Relaxed structures: F-43m ZnSe(110) on Pm-3m SrZrO3(100)

3 cells of ZnSe(110) on 4 of SrZrO3(100), with [001] along [011]; the film is strained by +3.7% and −2.2% in the plane and −0.9% along its normal. The learned potential PET-MAD placed the film on the substrate, for up to three pairs of terminations. DFT then relaxed up to 6 Å on each side of the interface, with the rest of the substrate held and the rest of the film rigid, and the same atoms of each slab alone.

The interface (60 O, 30 Se, 20 Sr, 30 Zn and 20 Zr atoms), relaxed in r2SCAN+rVV10:
160
Lattice="4.1398 4.1398 0 -8.2797 8.2797 0 0 0 51.84" pbc="T T F"
O 2.052 2.053 6.516
O -2.088 6.193 6.516
O 2.052 6.193 6.516
O -2.088 10.333 6.516
Sr 0.012 0.011 6.827
Sr -4.128 4.151 6.827
Sr 0.012 4.151 6.827
Sr -4.128 8.29 6.827
Zr 2.069 2.069 8.542
Zr -2.071 6.209 8.542
Zr 2.069 6.209 8.542
Zr -2.071 10.349 8.542
O -0.002 2.063 8.599
O -2.073 4.137 8.598
O 2.067 4.137 8.598
O -4.142 6.203 8.599
O -0.002 6.203 8.599
O -6.213 8.277 8.598
O -2.073 8.277 8.598
O -4.142 10.342 8.599
O 2.069 2.069 10.673
Sr 0 4.137 10.734
O -2.07 6.209 10.673
O 2.069 6.209 10.673
Sr -4.14 8.277 10.734
Sr 0 8.277 10.734
O -2.07 10.348 10.673
Sr -4.14 12.417 10.734
Zr -2.07 2.07 12.729
O 0 2.07 12.729
Zr 2.07 2.07 12.729
O -2.07 4.14 12.729
O 2.07 4.14 12.729
Zr -6.21 6.21 12.729
O -4.14 6.21 12.729
Zr -2.07 6.21 12.729
O 0 6.21 12.729
O -6.21 8.28 12.729
O -2.07 8.28 12.729
O -4.14 10.35 12.729
Sr 0 0 14.799
O -2.07 2.07 14.799
O 2.07 2.07 14.799
Sr -4.14 4.14 14.799
Sr 0 4.14 14.799
O -6.21 6.21 14.799
O -2.07 6.21 14.799
Sr -4.14 8.28 14.799
Zr -2.07 2.07 16.869
O 0 2.07 16.869
Zr 2.07 2.07 16.869
O -2.07 4.14 16.869
O 2.07 4.14 16.869
Zr -6.21 6.21 16.869
O -4.14 6.21 16.869
Zr -2.07 6.21 16.869
O 0 6.21 16.869
O -6.21 8.28 16.869
O -2.07 8.28 16.869
O -4.14 10.35 16.869
Sr 0 0 18.939
O -2.07 2.07 18.939
O 2.07 2.07 18.939
Sr -4.14 4.14 18.939
Sr 0 4.14 18.939
O -6.21 6.21 18.939
O -2.07 6.21 18.939
Sr -4.14 8.28 18.939
O -1.637 4.151 20.8
O -5.76 8.265 20.814
O -4.144 5.765 20.877
O 0 1.67 20.967
Zr -2.066 2.095 20.981
Zr -2.098 6.176 20.989
Zr -6.17 6.252 20.998
O -0.022 6.574 21.046
Zr -6.201 10.339 20.992
O 1.709 4.139 21.099
O -4.107 10.735 21.052
O -2.417 8.278 21.171
O -2.057 2.598 22.996
Sr -0.106 4.18 23.032
Sr -0.077 8.29 23.019
O -6.209 9.851 22.992
O -2.342 5.856 23.093
Sr -8.189 8.302 23.051
Sr -4.136 8.342 23.093
O -5.901 6.517 23.152
O 2.076 4.166 24.311
O 0.007 6.199 24.604
O -4.12 10.431 24.608
O 0.004 2.048 24.705
O -2.048 8.289 24.677
Zr 2.06 2.188 24.906
Zr 2.073 6.186 24.882
Zr -2.004 6.249 25.056
Zr -2.131 10.364 25.126
O -1.867 4.041 25.53
O -4.123 6.263 25.588
O -6.286 8.357 25.615
Zn -0.881 4.062 27.284
Se 1.504 3.395 27.413
Zn -3.675 6.807 27.491
Zn -6.143 9.084 27.496
Se -3.707 9.242 27.486
Se -1.237 6.421 27.669
Se -1.834 2.833 29.262
Zn 2.601 4.528 29.294
Se -4.605 5.692 29.439
Se -7.374 8.355 29.413
Zn -0.057 7.44 29.511
Zn -2.881 10.085 29.555
Se 1.621 3.585 31.346
Zn -0.816 3.854 31.298
Se -1.118 6.303 31.399
Zn -3.522 6.671 31.393
Se -3.944 9.064 31.448
Zn -6.356 9.451 31.365
Se -1.823 2.881 33.343
Zn 2.65 4.595 33.343
Se -4.583 5.641 33.343
Zn -0.11 7.355 33.343
Se -7.343 8.401 33.343
Zn -2.87 10.115 33.343
Se 1.627 3.571 35.32
Zn -0.8 3.905 35.32
Se -1.133 6.331 35.32
Zn -3.56 6.665 35.32
Se -3.893 9.091 35.32
Zn -6.319 9.425 35.32
Se -1.823 2.881 37.297
Zn 2.65 4.595 37.297
Se -4.583 5.641 37.297
Zn -0.11 7.355 37.297
Se -7.343 8.401 37.297
Zn -2.87 10.115 37.297
Se 1.627 3.571 39.274
Zn -0.8 3.905 39.274
Se -1.133 6.331 39.274
Zn -3.56 6.665 39.274
Se -3.893 9.091 39.274
Zn -6.319 9.425 39.274
Zn 2.664 4.601 41.221
Zn -0.096 7.361 41.221
Zn -2.856 10.121 41.221
Se -1.808 2.89 41.266
Se -4.567 5.65 41.266
Se -7.327 8.41 41.266
Se 1.629 3.564 43.204
Se -1.131 6.323 43.204
Se -3.891 9.083 43.204
Zn -0.799 3.896 43.304
Zn -3.559 6.655 43.304
Zn -6.319 9.415 43.304
Zn 2.952 4.883 44.69
Zn 0.192 7.643 44.69
Zn -2.568 10.403 44.69
Se -1.739 2.952 45.335
Se -4.499 5.712 45.335
Se -7.259 8.472 45.335

The strained slab of F-43m ZnSe(110) alone (30 Se and 30 Zn atoms), relaxed in r2SCAN+rVV10:
60
Lattice="4.1398 4.1398 0 -8.2797 8.2797 0 0 0 32" pbc="T T F"
Se 0.991 5.122 6.973
Se -1.767 7.882 6.974
Se -4.529 10.643 6.974
Zn 1.543 2.915 7.618
Zn -1.215 5.676 7.619
Zn -3.976 8.435 7.618
Zn 1.931 6.066 9.005
Zn -0.827 8.826 9.005
Zn -3.588 11.587 9.005
Se 0.219 1.594 9.105
Se -2.539 4.353 9.106
Se -5.3 7.114 9.105
Se 0.922 5.061 11.043
Se -1.837 7.82 11.043
Se -4.597 10.58 11.042
Zn 1.254 2.631 11.087
Zn -1.506 5.392 11.087
Zn -4.265 8.151 11.088
Se 0.215 1.599 13.035
Se -2.545 4.359 13.035
Zn 1.928 6.073 13.035
Se -5.305 7.119 13.035
Zn -0.831 8.833 13.035
Zn -3.591 11.593 13.035
Zn 1.239 2.623 15.012
Se 0.905 5.049 15.012
Zn -1.521 5.383 15.012
Se -1.855 7.809 15.012
Zn -4.281 8.143 15.012
Se -4.615 10.569 15.012
Se 0.215 1.599 16.989
Se -2.545 4.359 16.989
Zn 1.928 6.073 16.989
Se -5.305 7.119 16.989
Zn -0.831 8.833 16.989
Zn -3.591 11.593 16.989
Zn 1.239 2.623 18.966
Se 0.905 5.049 18.966
Zn -1.521 5.383 18.966
Se -1.855 7.809 18.966
Zn -4.281 8.143 18.966
Se -4.615 10.569 18.966
Zn 1.942 6.08 20.913
Zn -0.818 8.839 20.913
Zn -3.577 11.599 20.913
Se 0.231 1.608 20.957
Se -2.529 4.368 20.957
Se -5.289 7.128 20.957
Se 0.907 5.042 22.895
Se -1.853 7.802 22.895
Se -4.612 10.562 22.895
Zn 1.239 2.614 22.995
Zn -1.521 5.374 22.995
Zn -4.281 8.134 22.995
Zn -1.909 2.222 24.382
Zn -4.669 4.982 24.382
Zn -7.429 7.742 24.382
Se 0.299 1.67 25.027
Se -2.461 4.43 25.027
Se -5.22 7.19 25.027

The interface (60 O, 30 Se, 20 Sr, 30 Zn and 20 Zr atoms), relaxed in r2SCAN+rVV10:
160
Lattice="4.1398 4.1398 0 -8.2797 8.2797 0 0 0 51.84" pbc="T T F"
O 0.002 2.064 6.646
O -2.065 4.136 6.645
O 2.075 4.136 6.645
O -4.138 6.204 6.646
Zr -2.072 6.205 6.633
O 0.002 6.204 6.646
Zr 2.068 6.205 6.633
O -6.204 8.276 6.645
O -2.064 8.276 6.645
Zr -6.212 10.345 6.633
O -4.138 10.344 6.646
Zr -2.072 10.345 6.633
Sr -0.008 4.134 8.466
Sr 4.132 4.134 8.466
Sr -4.148 8.274 8.466
Sr -0.008 8.274 8.466
O -2.065 2.068 8.586
O -6.205 6.208 8.586
O -2.065 6.208 8.586
O -6.205 10.348 8.586
Zr -2.069 2.069 10.678
O 0.004 2.07 10.672
Zr 2.07 2.069 10.678
O -2.056 4.139 10.675
O 2.084 4.139 10.675
Zr -6.209 6.209 10.678
O -4.136 6.21 10.672
Zr -2.069 6.209 10.678
O 0.004 6.21 10.672
O -6.196 8.279 10.675
O -2.056 8.279 10.675
O -4.136 10.35 10.672
Sr 0 0 12.723
O -2.07 2.07 12.723
O 2.07 2.07 12.723
Sr -4.14 4.14 12.723
Sr 0 4.14 12.723
O -6.21 6.21 12.723
O -2.07 6.21 12.723
Sr -4.14 8.28 12.723
Zr -2.07 2.07 14.794
O 0 2.07 14.794
Zr 2.07 2.07 14.794
O -2.07 4.14 14.794
O 2.07 4.14 14.794
Zr -6.21 6.21 14.794
O -4.14 6.21 14.794
Zr -2.07 6.21 14.794
O 0 6.21 14.794
O -6.21 8.28 14.794
O -2.07 8.28 14.794
O -4.14 10.35 14.794
Sr 0 0 16.863
O -2.07 2.07 16.863
O 2.07 2.07 16.863
Sr -4.14 4.14 16.863
Sr 0 4.14 16.863
O -6.21 6.21 16.863
O -2.07 6.21 16.863
Sr -4.14 8.28 16.863
Zr -2.07 2.07 18.933
O 0 2.07 18.933
Zr 2.07 2.07 18.933
O -2.07 4.14 18.933
O 2.07 4.14 18.933
Zr -6.21 6.21 18.933
O -4.14 6.21 18.933
Zr -2.07 6.21 18.933
O 0 6.21 18.933
O -6.21 8.28 18.933
O -2.07 8.28 18.933
O -4.14 10.35 18.933
Sr 0.105 4.145 20.882
O 1.843 6.063 20.941
Sr -0.028 8.198 20.933
O -2 6.478 21.014
Sr -4.064 8.302 20.961
O -2.269 10.275 21.039
O -6.005 10.465 21.026
Sr -4.155 12.307 20.959
O 0.017 1.701 22.741
O -1.673 4.148 22.652
O -4.12 5.721 22.82
Zr -2.108 2.123 22.997
O -5.799 8.295 22.953
Zr 2.027 2.048 23.07
O 1.8 4.135 23.105
Zr -2.124 6.179 23.051
Zr -6.196 6.229 23.19
O -0.029 6.548 23.18
O -2.45 8.236 23.346
O -4.156 10.658 23.453
Sr -0.128 4.086 24.669
O -1.714 2.31 24.92
Sr -4.176 4.236 24.963
Sr 3.837 4.424 24.982
Sr -4.282 8.393 24.992
O -5.59 6.372 25.052
O 1.515 1.988 25.197
O -2.115 5.607 25.162
Zn 1.468 2.563 27.091
Zn -1.588 5.58 27.067
Se 0.812 4.942 27.34
Se -1.877 7.938 27.42
Se -4.423 10.619 27.397
Zn -3.997 8.47 28.27
Se 0.228 1.64 29.124
Se -2.51 4.359 29.116
Zn 1.907 6.048 29.178
Zn -0.733 8.782 29.378
Zn -3.63 11.703 29.412
Se -5.366 7.058 29.495
Zn 1.174 2.633 31.193
Se 0.923 5.067 31.235
Zn -1.517 5.315 31.185
Se -1.839 7.762 31.301
Se -4.663 10.575 31.305
Zn -4.232 8.179 31.366
Se 0.217 1.599 33.237
Se -2.543 4.359 33.237
Zn 1.93 6.073 33.237
Se -5.303 7.119 33.237
Zn -0.829 8.833 33.237
Zn -3.589 11.592 33.237
Zn 1.241 2.623 35.214
Se 0.907 5.049 35.214
Zn -1.519 5.383 35.214
Se -1.853 7.809 35.214
Zn -4.279 8.143 35.214
Se -4.613 10.569 35.214
Se 0.217 1.599 37.191
Se -2.543 4.359 37.191
Zn 1.93 6.073 37.191
Se -5.303 7.119 37.191
Zn -0.829 8.833 37.191
Zn -3.589 11.592 37.191
Zn 1.241 2.623 39.168
Se 0.907 5.049 39.168
Zn -1.519 5.383 39.168
Se -1.853 7.809 39.168
Zn -4.279 8.143 39.168
Se -4.613 10.569 39.168
Zn 1.944 6.079 41.115
Zn -0.816 8.839 41.115
Zn -3.575 11.599 41.115
Se 0.233 1.608 41.159
Se -2.527 4.368 41.159
Se -5.287 7.128 41.159
Se 0.909 5.041 43.098
Se -1.851 7.801 43.098
Se -4.611 10.561 43.098
Zn 1.241 2.614 43.198
Zn -1.519 5.373 43.198
Zn -4.279 8.133 43.198
Zn -1.907 2.221 44.584
Zn -4.667 4.981 44.584
Zn -7.427 7.741 44.584
Se 0.301 1.67 45.229
Se -2.459 4.43 45.229
Se -5.218 7.189 45.229
